Relaxed crystal structures

PdWO4 (C2/c), relaxed in r2SCAN:
{"group": "C2/c", "cell": {"a": 10.591, "b": 7.176, "c": 4.745, "beta": 116.64}, "sites": [["Pd", "4c", 0.25, 0.25, 0], ["W", "4e", 0, 0.1584, 0.25], ["O", "8f", 0.1093, 0.0787, 0.045], ["O", "8f", 0.1185, 0.3082, 0.5498]]}

AuVO4 (C2/c), relaxed in r2SCAN:
{"group": "C2/c", "cell": {"a": 10.422, "b": 6.945, "c": 4.649, "beta": 117.34}, "sites": [["Au", "4c", 0.25, 0.25, 0], ["V", "4e", 0, 0.1585, 0.25], ["O", "8f", 0.1104, 0.0788, 0.0546], ["O", "8f", 0.1154, 0.3107, 0.544]]}

PdMoO4 (C2/c), relaxed in r2SCAN:
{"group": "C2/c", "cell": {"a": 10.519, "b": 7.157, "c": 4.703, "beta": 115.97}, "sites": [["Pd", "4c", 0.25, 0.25, 0], ["Mo", "4e", 0, 0.1633, 0.25], ["O", "8f", 0.1104, 0.0785, 0.0494], ["O", "8f", 0.1182, 0.3094, 0.5525]]}

PtMoO4 (C2/c), relaxed in r2SCAN:
{"group": "C2/c", "cell": {"a": 10.063, "b": 7.698, "c": 4.745, "beta": 115.52}, "sites": [["Pt", "4c", 0.25, 0.25, 0], ["Mo", "4e", 0, 0.1495, 0.25], ["O", "8f", 0.1168, 0.0712, 0.0481], ["O", "8f", 0.1192, 0.2856, 0.5555]]}
